Relaxed structures from a DFT study of an adlayer of CHC on Si-terminated PtSi(011) (axes b < a < c)

They can include metastable forms and reference structures, such as a clean host or a free molecule. Learned potentials proposed many of the starting structures, and made any amorphous part.

A slab (C24H12Pt48Si48), relaxed in rev-vdW-DF2 with the first 48 atoms held:
132
Lattice="13.2958 0 0 -5.9615 11.8844 0 0 0 27.5" pbc="T T F"
Si 6.135 1.099 6
Si 12.101 1.52 6
Si 1.321 4.07 6
Si 7.286 4.491 6
Si -3.494 7.041 6
Si 2.472 7.462 6
Si 4.988 10.012 6
Si -2.342 10.433 6
Pt 3.877 0.831 6.859
Pt 8.06 2.352 6.859
Pt -0.938 3.802 6.859
Pt 3.245 5.323 6.859
Pt 7.544 6.773 6.859
Pt -1.569 8.294 6.859
Pt 2.729 9.744 6.859
Pt 6.912 11.265 6.859
Pt 10.164 0.376 7.21
Pt 1.167 1.826 7.21
Pt 5.35 3.347 7.21
Pt 9.648 4.797 7.21
Pt 0.535 6.318 7.21
Pt 4.834 7.768 7.21
Pt -4.279 9.289 7.21
Pt 0.019 10.739 7.21
Si 7.906 0.108 8.069
Si 10.422 2.658 8.069
Si 3.091 3.079 8.069
Si 5.607 5.629 8.069
Si -1.723 6.051 8.069
Si 0.793 8.601 8.069
Si 6.758 9.022 8.069
Si -4.021 11.572 8.069
Si 4.608 0.151 9.099
Si 7.124 2.701 9.099
Si -0.206 3.122 9.099
Si 2.31 5.672 9.099
Si 8.275 6.093 9.099
Si -2.505 8.643 9.099
Si 3.461 9.065 9.099
Si 5.977 11.615 9.099
Pt 0.567 0.984 9.958
Pt 4.866 2.433 9.958
Pt 9.049 3.955 9.958
Pt 0.051 5.405 9.958
Pt 4.234 6.926 9.958
Pt 8.533 8.376 9.958
Pt -0.58 9.897 9.958
Pt 3.719 11.347 9.958
Pt 6.923 0.463 10.245
Pt 1.552 7.904 10.232
Pt 11.171 1.972 10.289
Pt 2.15 3.448 10.289
Pt 6.355 4.963 10.3
Pt -2.659 6.382 10.301
Pt 5.809 9.379 10.299
Pt -3.282 10.896 10.344
Si 1.723 10.201 11.049
Si 8.895 1.675 11.111
Si 6.511 7.255 11.148
Si -0.701 7.604 11.099
Si 2.87 1.302 11.155
Si -1.919 4.251 11.208
Si 4.118 4.597 11.221
Si 7.771 10.555 11.195
Si -0.489 1.125 12.218
Si 5.45 1.558 12.224
Si 8.13 4.171 12.245
Si 0.673 4.602 12.219
Si 9.238 7.547 12.208
Si 4.427 10.491 12.236
Si 3.296 7.043 12.278
Si -1.653 10.09 12.327
Pt 1.42 2.413 12.903
Pt 1.007 6.907 12.876
Pt 0.376 11.255 12.937
Pt 10.481 0.932 12.965
Pt 5.853 3.85 12.97
Pt 10.048 5.341 13.116
Pt 5.166 8.203 13.084
Pt 2.471 9.324 13.128
Pt -3.952 9.829 13.142
Pt 7.328 6.35 13.2
Pt -1.758 7.772 13.209
Pt 3.496 0.472 13.299
Pt 6.684 10.832 13.311
Pt 7.857 1.909 13.352
Pt -1.218 3.415 13.458
Pt 3.141 4.745 13.509
Si 2.651 11.595 14.04
Si 0.185 9.021 14.055
Si 9.8 3.144 14.211
Si 5.103 5.998 14.228
Si 8.095 8.255 14.489
Si 3.677 2.623 14.602
C 0.68 5.823 14.634
C 0.597 1.539 14.656
Si -1.19 5.715 14.679
Si -4.435 11.806 14.677
C 5.524 2.724 14.758
C 1.726 5.115 15.04
C 6.609 9.232 14.967
C 6.6 2.03 15.072
C -0.47 2.214 15.055
C 5.706 10.052 15.274
C -0.099 9.128 15.842
H 4.864 10.473 15.808
C 2.775 11.404 15.847
H 6.787 1.446 15.979
H -1.024 2.086 15.992
C 9.512 3.184 16.002
H 1.795 4.579 15.995
C 5.046 6.204 16.033
C 8.795 7.597 16.022
C 3.04 2.454 16.31
C -4.449 11.163 16.388
C -1.428 5.452 16.483
C 9.178 7.061 17.045
C -0.378 9.167 17.028
C 2.791 11.251 17.056
C 9.233 3.122 17.186
C 5.01 6.32 17.246
C 2.689 2.38 17.475
C -4.448 10.668 17.5
C -1.288 5.247 17.677
H 9.553 6.56 17.913
H -0.633 9.196 18.068
H 2.8 11.102 18.117
H 8.985 3.081 18.227
H 4.981 6.419 18.311
H 2.358 2.282 18.488
H -4.444 10.208 18.467
H -1.189 5.056 18.726

A slab (C24H12Pt48Si48), relaxed in rev-vdW-DF2 with the first 48 atoms held:
132
Lattice="13.2958 0 0 -5.9615 11.8844 0 0 0 27.5" pbc="T T F"
Si 6.135 1.099 6
Si 12.101 1.52 6
Si 1.321 4.07 6
Si 7.286 4.491 6
Si -3.494 7.041 6
Si 2.472 7.462 6
Si 4.988 10.012 6
Si -2.342 10.433 6
Pt 3.877 0.831 6.859
Pt 8.06 2.352 6.859
Pt -0.938 3.802 6.859
Pt 3.245 5.323 6.859
Pt 7.544 6.773 6.859
Pt -1.569 8.294 6.859
Pt 2.729 9.744 6.859
Pt 6.912 11.265 6.859
Pt 10.164 0.376 7.21
Pt 1.167 1.826 7.21
Pt 5.35 3.347 7.21
Pt 9.648 4.797 7.21
Pt 0.535 6.318 7.21
Pt 4.834 7.768 7.21
Pt -4.279 9.289 7.21
Pt 0.019 10.739 7.21
Si 7.906 0.108 8.069
Si 10.422 2.658 8.069
Si 3.091 3.079 8.069
Si 5.607 5.629 8.069
Si -1.723 6.051 8.069
Si 0.793 8.601 8.069
Si 6.758 9.022 8.069
Si -4.021 11.572 8.069
Si 4.608 0.151 9.099
Si 7.124 2.701 9.099
Si -0.206 3.122 9.099
Si 2.31 5.672 9.099
Si 8.275 6.093 9.099
Si -2.505 8.643 9.099
Si 3.461 9.065 9.099
Si 5.977 11.615 9.099
Pt 0.567 0.984 9.958
Pt 4.866 2.433 9.958
Pt 9.049 3.955 9.958
Pt 0.051 5.405 9.958
Pt 4.234 6.926 9.958
Pt 8.533 8.376 9.958
Pt -0.58 9.897 9.958
Pt 3.719 11.347 9.958
Pt 6.957 0.456 10.289
Pt 11.183 1.978 10.263
Pt 2.134 3.439 10.258
Pt 6.363 4.931 10.269
Pt -2.659 6.4 10.27
Pt 1.525 7.916 10.295
Pt 5.781 9.363 10.332
Pt -3.292 10.883 10.294
Si 2.862 1.298 11.097
Si 8.934 1.658 11.093
Si 4.113 4.632 11.072
Si 6.538 7.238 11.091
Si -0.734 7.62 11.139
Si -1.891 4.253 11.198
Si 1.718 10.203 11.201
Si 7.747 10.587 11.198
Si -0.362 1.207 12.219
Si 0.693 4.679 12.233
Si 3.175 7.211 12.237
Si 9.177 7.555 12.235
Si 4.367 10.566 12.233
Si 5.482 1.583 12.298
Si 7.991 4.098 12.251
Si -1.642 10.141 12.275
Pt 10.653 1.012 12.925
Pt 9.943 5.285 12.879
Pt 1.515 2.529 12.968
Pt 5.68 3.881 13.001
Pt 7.25 6.312 13.149
Pt 0.86 6.951 13.062
Pt 5.224 8.357 13.139
Pt -3.971 9.846 13.052
Pt 0.317 11.314 13.051
Pt 3.465 0.424 13.199
Pt 7.874 1.831 13.196
Pt 3.043 4.947 13.163
Pt -1.828 7.892 13.248
Pt 2.402 9.509 13.415
Pt -1.144 3.514 13.514
Pt 6.75 10.917 13.459
Si 3.767 2.727 14.085
Si 9.804 3.164 14.081
Si 5.039 5.989 14.135
Si 7.479 8.64 14.105
Si 0.097 9.128 14.155
Si -0.385 5.52 14.606
Si 2.489 11.779 14.599
Si -4.507 11.882 14.654
C 0.71 1.712 14.754
C 4.088 8.629 14.791
C 4.362 11.847 14.764
C -0.388 2.351 15.119
C 5.444 11.196 15.138
C -1.819 6.506 15.192
C -2.681 7.346 15.493
C 3.09 8.757 15.53
C 4.007 2.465 15.862
C 9.529 3.279 15.871
C 4.877 5.987 15.942
C 7.532 8.363 15.9
C -0.19 9.175 15.949
H -0.977 2.206 16.032
H -3.463 7.926 15.956
C 0.672 5.205 16.051
H 5.638 10.682 16.086
C 1.9 11.812 16.331
H 2.452 8.757 16.398
C -4.181 11.311 16.362
C 4.179 2.198 17.038
C 1.444 4.925 16.95
C 9.377 3.36 17.077
C 7.448 8.141 17.095
C 4.841 5.849 17.152
C -0.357 9.121 17.154
C 7.498 0.078 17.484
C -3.868 10.969 17.489
H 2.146 4.651 17.709
H 4.328 1.944 18.068
H 9.231 3.422 18.136
H 7.374 7.944 18.145
H 4.815 5.732 18.216
H -0.501 9.073 18.214
H 7.165 0.202 18.494
H -3.601 10.658 18.478

A slab (C32H16Pt48Si48), relaxed in rev-vdW-DF2 with the first 48 atoms held:
144
Lattice="13.2958 0 0 -5.9615 11.8844 0 0 0 27.5" pbc="T T F"
Si 6.135 1.099 6
Si 12.101 1.52 6
Si 1.321 4.07 6
Si 7.286 4.491 6
Si -3.494 7.041 6
Si 2.472 7.462 6
Si 4.988 10.012 6
Si -2.342 10.433 6
Pt 3.877 0.831 6.859
Pt 8.06 2.352 6.859
Pt -0.938 3.802 6.859
Pt 3.245 5.323 6.859
Pt 7.544 6.773 6.859
Pt -1.569 8.294 6.859
Pt 2.729 9.744 6.859
Pt 6.912 11.265 6.859
Pt 10.164 0.376 7.21
Pt 1.167 1.826 7.21
Pt 5.35 3.347 7.21
Pt 9.648 4.797 7.21
Pt 0.535 6.318 7.21
Pt 4.834 7.768 7.21
Pt -4.279 9.289 7.21
Pt 0.019 10.739 7.21
Si 7.906 0.108 8.069
Si 10.422 2.658 8.069
Si 3.091 3.079 8.069
Si 5.607 5.629 8.069
Si -1.723 6.051 8.069
Si 0.793 8.601 8.069
Si 6.758 9.022 8.069
Si -4.021 11.572 8.069
Si 4.608 0.151 9.099
Si 7.124 2.701 9.099
Si -0.206 3.122 9.099
Si 2.31 5.672 9.099
Si 8.275 6.093 9.099
Si -2.505 8.643 9.099
Si 3.461 9.065 9.099
Si 5.977 11.615 9.099
Pt 0.567 0.984 9.958
Pt 4.866 2.433 9.958
Pt 9.049 3.955 9.958
Pt 0.051 5.405 9.958
Pt 4.234 6.926 9.958
Pt 8.533 8.376 9.958
Pt -0.58 9.897 9.958
Pt 3.719 11.347 9.958
Pt 1.562 7.911 10.243
Pt 6.928 0.425 10.331
Pt 11.137 1.98 10.296
Pt 2.154 3.428 10.269
Pt 6.348 4.982 10.299
Pt -2.667 6.415 10.311
Pt 5.833 9.384 10.306
Pt -3.283 10.932 10.334
Si -0.679 7.606 11.045
Si 8.865 1.683 11.172
Si -1.938 4.253 11.225
Si 4.08 4.633 11.21
Si 1.785 10.183 11.162
Si 7.739 10.632 11.23
Si 2.88 1.308 11.279
Si 6.543 7.246 11.272
Si -0.581 1.203 12.194
Si 5.459 1.613 12.24
Si 8.028 4.148 12.168
Si 0.574 4.587 12.193
Si 3.284 7.102 12.189
Si 9.016 7.474 12.2
Si -1.657 10.043 12.249
Si 4.405 10.554 12.24
Pt 1.321 2.475 12.857
Pt 5.795 3.952 12.92
Pt 9.897 5.378 12.903
Pt 1.046 6.795 12.863
Pt 10.413 0.991 13.03
Pt 5.142 8.275 12.985
Pt -3.955 10.359 13.068
Pt 0.357 11.265 13.093
Pt -1.528 7.689 13.215
Pt 7.835 1.984 13.417
Pt 2.536 9.35 13.365
Pt 6.592 10.982 13.377
Pt 3.089 4.893 13.512
Pt 3.467 0.833 13.598
Pt -1.333 3.524 13.555
Pt 7.209 6.461 13.644
C -3.4 8.345 13.596
Si 0.276 8.917 14.12
Si 2.633 11.675 14.181
Si 4.947 6.175 14.329
Si 1.308 0.152 14.698
C 0.582 1.835 14.742
Si 3.795 2.943 14.719
Si 9.861 2.949 14.678
C 9.098 4.633 14.698
Si -1.157 5.71 14.689
C -0.745 11.632 14.708
C 0.68 5.853 14.751
C -3.93 8.848 14.786
C 5.641 3.008 14.857
C 1.773 5.225 15.131
C 8.032 5.269 15.145
C 6.689 2.294 15.18
C -0.42 2.56 15.188
Si 7.67 8.189 15.233
C 2.997 8.615 15.191
C 6.446 9.57 15.157
C 5.727 10.563 15.432
H -3.24 9.109 15.6
C -1.639 11.85 15.553
C -0.072 8.901 15.905
H 5.042 11.184 15.992
C 2.524 11.571 15.991
H 6.935 1.785 16.118
H 1.964 4.779 16.112
H 7.499 5.104 16.087
C 4.978 5.9 16.13
H -0.856 2.565 16.19
C 3.177 8.186 16.318
C 10.042 2.403 16.418
C 3.149 2.753 16.433
C -1.848 5.688 16.381
C -4.617 11.432 16.432
H -2.137 11.883 16.506
C 7.74 7.74 17.012
C -0.465 8.787 17.052
C 2.241 11.442 17.168
C 5.087 5.455 17.259
H 3.339 7.816 17.308
C -2.284 5.721 17.518
C 10.258 2.151 17.589
C 2.755 2.618 17.578
C -4.599 11.043 17.587
H -0.8 8.665 18.061
C 7.811 7.462 18.195
H 2.01 11.306 18.205
H 5.16 5.074 18.258
H -2.705 5.733 18.503
H 10.433 1.902 18.617
H 2.376 2.486 18.572
H -4.606 10.664 18.588
H 7.856 7.21 19.235

A slab (C32H16Pt48Si48), relaxed in rev-vdW-DF2 with the first 48 atoms held:
144
Lattice="13.2958 0 0 -5.9615 11.8844 0 0 0 27.5" pbc="T T F"
Si 6.135 1.099 6
Si 12.101 1.52 6
Si 1.321 4.07 6
Si 7.286 4.491 6
Si -3.494 7.041 6
Si 2.472 7.462 6
Si 4.988 10.012 6
Si -2.342 10.433 6
Pt 3.877 0.831 6.859
Pt 8.06 2.352 6.859
Pt -0.938 3.802 6.859
Pt 3.245 5.323 6.859
Pt 7.544 6.773 6.859
Pt -1.569 8.294 6.859
Pt 2.729 9.744 6.859
Pt 6.912 11.265 6.859
Pt 10.164 0.376 7.21
Pt 1.167 1.826 7.21
Pt 5.35 3.347 7.21
Pt 9.648 4.797 7.21
Pt 0.535 6.318 7.21
Pt 4.834 7.768 7.21
Pt -4.279 9.289 7.21
Pt 0.019 10.739 7.21
Si 7.906 0.108 8.069
Si 10.422 2.658 8.069
Si 3.091 3.079 8.069
Si 5.607 5.629 8.069
Si -1.723 6.051 8.069
Si 0.793 8.601 8.069
Si 6.758 9.022 8.069
Si -4.021 11.572 8.069
Si 4.608 0.151 9.099
Si 7.124 2.701 9.099
Si -0.206 3.122 9.099
Si 2.31 5.672 9.099
Si 8.275 6.093 9.099
Si -2.505 8.643 9.099
Si 3.461 9.065 9.099
Si 5.977 11.615 9.099
Pt 0.567 0.984 9.958
Pt 4.866 2.433 9.958
Pt 9.049 3.955 9.958
Pt 0.051 5.405 9.958
Pt 4.234 6.926 9.958
Pt 8.533 8.376 9.958
Pt -0.58 9.897 9.958
Pt 3.719 11.347 9.958
Pt 2.148 3.421 10.25
Pt 6.95 0.458 10.287
Pt 11.153 2.003 10.309
Pt 6.355 4.965 10.317
Pt -2.648 6.437 10.31
Pt 1.506 7.901 10.291
Pt 5.812 9.368 10.253
Pt -3.283 10.894 10.261
Si 4.096 4.639 11.144
Si 1.743 10.187 11.139
Si 7.666 10.66 11.094
Si 2.943 1.271 11.165
Si 8.898 1.679 11.173
Si -1.854 4.266 11.2
Si -0.702 7.572 11.247
Si 6.542 7.229 11.292
Si 5.528 1.548 12.245
Si 7.933 4.075 12.194
Si 3.248 7.102 12.153
Si 9.016 7.364 12.194
Si 4.351 10.662 12.216
Si -0.504 1.318 12.257
Si 0.657 4.559 12.262
Si -1.697 10.015 12.3
Pt 9.886 5.243 12.752
Pt 5.079 8.389 12.848
Pt 1.611 2.415 12.93
Pt -4.123 10.204 12.863
Pt 5.658 3.856 12.982
Pt 1.052 6.781 13.018
Pt 0.346 11.161 12.981
Pt 10.431 1.087 13.138
Pt 6.545 11.036 13.239
Pt 7.706 1.878 13.321
Pt 3.681 0.457 13.428
Pt -1.173 3.412 13.407
Pt 3.18 4.945 13.405
Pt 2.536 9.419 13.356
Pt -1.496 7.804 13.493
Pt 7.096 6.361 13.637
C -3.452 8.307 13.577
Si 1.264 0.327 14.101
Si 3.821 2.737 14.225
Si 2.648 11.698 14.2
Si 0.355 9.035 14.26
C 9.186 4.504 14.566
C -4.146 8.913 14.636
Si 5.001 5.98 14.715
C 4.313 7.68 14.713
Si 10.168 2.946 14.76
C 0.94 5.721 14.861
C 8.111 5.135 15.026
Si 7.506 8.179 15.117
C 3.284 8.407 15.071
C 6.378 9.636 15.122
C 7.019 2.059 15.207
C 2.096 5.17 15.178
C -1.957 11.533 15.249
Si -0.65 4.862 15.261
C -1.735 6.338 15.403
H -3.591 9.435 15.425
C 5.854 10.732 15.416
C -2.028 7.464 15.823
C 0.95 0.476 15.88
C 3.652 2.656 16.027
H 7.637 4.967 15.999
H 2.757 8.427 16.029
C 2.764 11.451 15.994
H 5.35 11.509 15.965
H 2.366 4.667 16.112
C 0.416 8.89 16.079
C 6.66 2.166 16.368
H -2.304 8.343 16.372
C -1.789 11.044 16.356
C 10.236 2.422 16.502
C 5.128 5.483 16.466
C 7.76 7.743 16.882
C 0.618 0.603 17.044
C -0.381 4.296 16.99
C 3.294 2.584 17.188
C 2.843 11.109 17.159
C 0.579 8.596 17.25
H -1.577 10.689 17.343
H 6.327 2.263 17.379
C 10.351 2.127 17.677
C 5.253 5.324 17.666
C 8.06 7.46 18.027
H 0.33 0.718 18.068
C -0.083 4.025 18.139
H 3.003 2.501 18.214
H 2.9 10.833 18.192
H 0.698 8.33 18.281
H 10.44 1.873 18.713
H 5.366 5.162 18.718
H 8.313 7.197 19.034
H 0.154 3.782 19.154

A slab (C32H16Pt48Si48), relaxed in rev-vdW-DF2 with the first 48 atoms held:
144
Lattice="13.2958 0 0 -5.9615 11.8844 0 0 0 27.5" pbc="T T F"
Si 6.135 1.099 6
Si 12.101 1.52 6
Si 1.321 4.07 6
Si 7.286 4.491 6
Si -3.494 7.041 6
Si 2.472 7.462 6
Si 4.988 10.012 6
Si -2.342 10.433 6
Pt 3.877 0.831 6.859
Pt 8.06 2.352 6.859
Pt -0.938 3.802 6.859
Pt 3.245 5.323 6.859
Pt 7.544 6.773 6.859
Pt -1.569 8.294 6.859
Pt 2.729 9.744 6.859
Pt 6.912 11.265 6.859
Pt 10.164 0.376 7.21
Pt 1.167 1.826 7.21
Pt 5.35 3.347 7.21
Pt 9.648 4.797 7.21
Pt 0.535 6.318 7.21
Pt 4.834 7.768 7.21
Pt -4.279 9.289 7.21
Pt 0.019 10.739 7.21
Si 7.906 0.108 8.069
Si 10.422 2.658 8.069
Si 3.091 3.079 8.069
Si 5.607 5.629 8.069
Si -1.723 6.051 8.069
Si 0.793 8.601 8.069
Si 6.758 9.022 8.069
Si -4.021 11.572 8.069
Si 4.608 0.151 9.099
Si 7.124 2.701 9.099
Si -0.206 3.122 9.099
Si 2.31 5.672 9.099
Si 8.275 6.093 9.099
Si -2.505 8.643 9.099
Si 3.461 9.065 9.099
Si 5.977 11.615 9.099
Pt 0.567 0.984 9.958
Pt 4.866 2.433 9.958
Pt 9.049 3.955 9.958
Pt 0.051 5.405 9.958
Pt 4.234 6.926 9.958
Pt 8.533 8.376 9.958
Pt -0.58 9.897 9.958
Pt 3.719 11.347 9.958
Pt 1.552 7.901 10.247
Pt 6.931 0.434 10.319
Pt 11.134 1.98 10.297
Pt 2.155 3.432 10.252
Pt 6.352 4.981 10.338
Pt -2.659 6.421 10.297
Pt 5.84 9.39 10.29
Pt -3.298 10.897 10.31
Si -0.683 7.603 11.073
Si 1.779 10.191 11.125
Si 2.894 1.283 11.197
Si 8.857 1.698 11.195
Si -1.916 4.243 11.226
Si 4.09 4.638 11.189
Si 7.726 10.631 11.221
Si 6.521 7.246 11.323
Si -0.555 1.249 12.203
Si 7.944 4.141 12.199
Si 0.586 4.593 12.213
Si 3.286 7.1 12.157
Si 8.947 7.435 12.239
Si -1.671 10.011 12.233
Si 4.39 10.65 12.229
Si 5.531 1.625 12.259
Pt 9.875 5.344 12.824
Pt 1.428 2.498 12.853
Pt 1.056 6.808 12.89
Pt 5.06 8.415 12.899
Pt 5.655 3.921 13.018
Pt -3.994 10.225 13.04
Pt 10.428 1.052 13.068
Pt 0.363 11.266 13.07
Pt -1.535 7.659 13.256
Pt 2.503 9.404 13.332
Pt 3.524 0.638 13.435
Pt 7.799 1.986 13.43
Pt 6.614 11.029 13.364
Pt 3.106 4.973 13.468
Pt -1.29 3.531 13.575
Pt 7.009 6.468 13.714
C -3.429 8.229 13.668
Si 0.269 8.923 14.111
Si 2.654 11.682 14.189
Si 3.783 2.836 14.251
Si 1.327 0.128 14.618
C 9.088 4.673 14.635
C 0.673 1.852 14.732
Si 9.888 3.001 14.697
Si -1.104 5.705 14.708
C -0.723 11.546 14.71
C 0.736 5.856 14.802
Si 4.916 6.039 14.776
C 4.236 7.747 14.769
C -3.983 8.76 14.83
C 1.834 5.214 15.144
C 8.013 5.284 15.109
C 3.167 8.431 15.097
C -0.349 2.542 15.184
C 6.457 9.667 15.199
C 7.047 2.225 15.293
Si 7.575 8.197 15.258
C 5.842 10.724 15.472
C -1.628 11.702 15.546
H -3.312 9.043 15.652
C 0.078 8.873 15.92
C 3.53 2.677 16.049
H 2.585 8.412 16.023
C 2.698 11.435 15.99
H 5.257 11.435 16.037
H 2.047 4.703 16.089
H 7.543 5.076 16.075
H -0.811 2.499 16.175
C 6.644 2.388 16.432
C 10.101 2.442 16.429
C -1.856 5.748 16.374
C -4.573 11.448 16.37
C 4.981 5.524 16.526
H -2.179 11.767 16.465
C 7.615 7.76 17.041
C -0.088 8.684 17.112
C 3.09 2.56 17.179
C 2.682 11.104 17.161
H 6.261 2.53 17.421
C -2.373 5.844 17.473
C -4.55 11.101 17.538
C 10.383 2.139 17.574
C 5.009 5.331 17.727
H 2.714 2.445 18.176
C 7.652 7.495 18.228
H -0.253 8.503 18.154
H 2.661 10.834 18.198
H -2.869 5.913 18.419
H 10.596 1.86 18.586
H -4.55 10.755 18.552
H 5.036 5.136 18.78
H 7.667 7.254 19.271

A slab (C32H16Pt48Si48), relaxed in rev-vdW-DF2 with the first 48 atoms held:
144
Lattice="13.2958 0 0 -5.9615 11.8844 0 0 0 27.5" pbc="T T F"
Si 6.135 1.099 6
Si 12.101 1.52 6
Si 1.321 4.07 6
Si 7.286 4.491 6
Si -3.494 7.041 6
Si 2.472 7.462 6
Si 4.988 10.012 6
Si -2.342 10.433 6
Pt 3.877 0.831 6.859
Pt 8.06 2.352 6.859
Pt -0.938 3.802 6.859
Pt 3.245 5.323 6.859
Pt 7.544 6.773 6.859
Pt -1.569 8.294 6.859
Pt 2.729 9.744 6.859
Pt 6.912 11.265 6.859
Pt 10.164 0.376 7.21
Pt 1.167 1.826 7.21
Pt 5.35 3.347 7.21
Pt 9.648 4.797 7.21
Pt 0.535 6.318 7.21
Pt 4.834 7.768 7.21
Pt -4.279 9.289 7.21
Pt 0.019 10.739 7.21
Si 7.906 0.108 8.069
Si 10.422 2.658 8.069
Si 3.091 3.079 8.069
Si 5.607 5.629 8.069
Si -1.723 6.051 8.069
Si 0.793 8.601 8.069
Si 6.758 9.022 8.069
Si -4.021 11.572 8.069
Si 4.608 0.151 9.099
Si 7.124 2.701 9.099
Si -0.206 3.122 9.099
Si 2.31 5.672 9.099
Si 8.275 6.093 9.099
Si -2.505 8.643 9.099
Si 3.461 9.065 9.099
Si 5.977 11.615 9.099
Pt 0.567 0.984 9.958
Pt 4.866 2.433 9.958
Pt 9.049 3.955 9.958
Pt 0.051 5.405 9.958
Pt 4.234 6.926 9.958
Pt 8.533 8.376 9.958
Pt -0.58 9.897 9.958
Pt 3.719 11.347 9.958
Pt 2.159 3.428 10.241
Pt 6.94 0.459 10.268
Pt 11.147 1.981 10.297
Pt 6.35 4.979 10.337
Pt -2.662 6.42 10.299
Pt 1.545 7.904 10.251
Pt 5.831 9.388 10.289
Pt -3.307 10.878 10.302
Si -0.693 7.605 11.088
Si 1.725 10.204 11.138
Si 2.913 1.263 11.179
Si 8.88 1.69 11.169
Si -1.901 4.243 11.233
Si 4.088 4.635 11.183
Si 7.706 10.645 11.214
Si 6.507 7.247 11.327
Si -0.552 1.249 12.216
Si 7.922 4.118 12.198
Si 0.612 4.581 12.222
Si 3.272 7.092 12.157
Si 8.94 7.418 12.237
Si 4.369 10.656 12.235
Si 5.519 1.586 12.259
Si -1.697 9.992 12.264
Pt 1.479 2.464 12.822
Pt 9.863 5.313 12.81
Pt 1.048 6.812 12.902
Pt 5.035 8.412 12.902
Pt 5.626 3.89 13.008
Pt -4.051 10.171 13.023
Pt 0.308 11.198 12.988
Pt 10.418 1.067 13.093
Pt -1.549 7.629 13.269
Pt 2.467 9.423 13.342
Pt 3.623 0.523 13.449
Pt 7.733 1.914 13.356
Pt 6.588 11.027 13.352
Pt 3.098 4.951 13.453
Pt -1.263 3.515 13.576
Pt 6.993 6.435 13.708
C -3.438 8.196 13.686
Si 0.202 8.973 14.137
Si 3.759 2.772 14.244
Si 2.613 11.687 14.187
Si 1.456 0.092 14.632
C 9.067 4.594 14.595
C 0.723 1.788 14.683
Si 9.943 2.965 14.703
Si -1.095 5.684 14.714
C 0.744 5.83 14.808
Si 4.896 6.02 14.769
C 4.218 7.728 14.769
C -4.007 8.733 14.836
C -0.297 2.48 15.147
C 1.84 5.187 15.141
C 7.996 5.215 15.074
C 3.155 8.423 15.088
C 7.007 2.168 15.225
Si 7.548 8.175 15.248
C 6.446 9.658 15.172
C -1.548 11.694 15.152
C 5.845 10.721 15.46
H -3.347 9.05 15.655
C 0.133 8.715 15.94
C 3.494 2.651 16.039
H 7.531 5.007 16.043
H 2.572 8.413 16.014
C 2.686 11.438 15.988
H 5.269 11.431 16.033
H -0.747 2.42 16.142
H 2.066 4.669 16.08
C -1.077 11.378 16.233
C 6.618 2.35 16.366
C 10.132 2.422 16.439
C -1.868 5.717 16.371
C -4.488 11.412 16.374
C 4.964 5.492 16.514
C 7.568 7.73 17.028
C 0.116 8.305 17.087
C 3.058 2.511 17.167
H -0.626 11.111 17.165
C 2.707 11.085 17.153
H 6.242 2.506 17.355
C -2.429 5.804 17.449
C -4.566 11.07 17.539
C 10.404 2.115 17.586
C 4.983 5.278 17.712
H 0.064 7.931 18.09
H 2.692 2.354 18.161
C 7.602 7.462 18.214
H 2.722 10.794 18.184
H 10.337 5.867 18.377
H 10.614 1.836 18.599
H -4.625 10.732 18.554
H 5 5.064 18.761
H 7.614 7.219 19.257
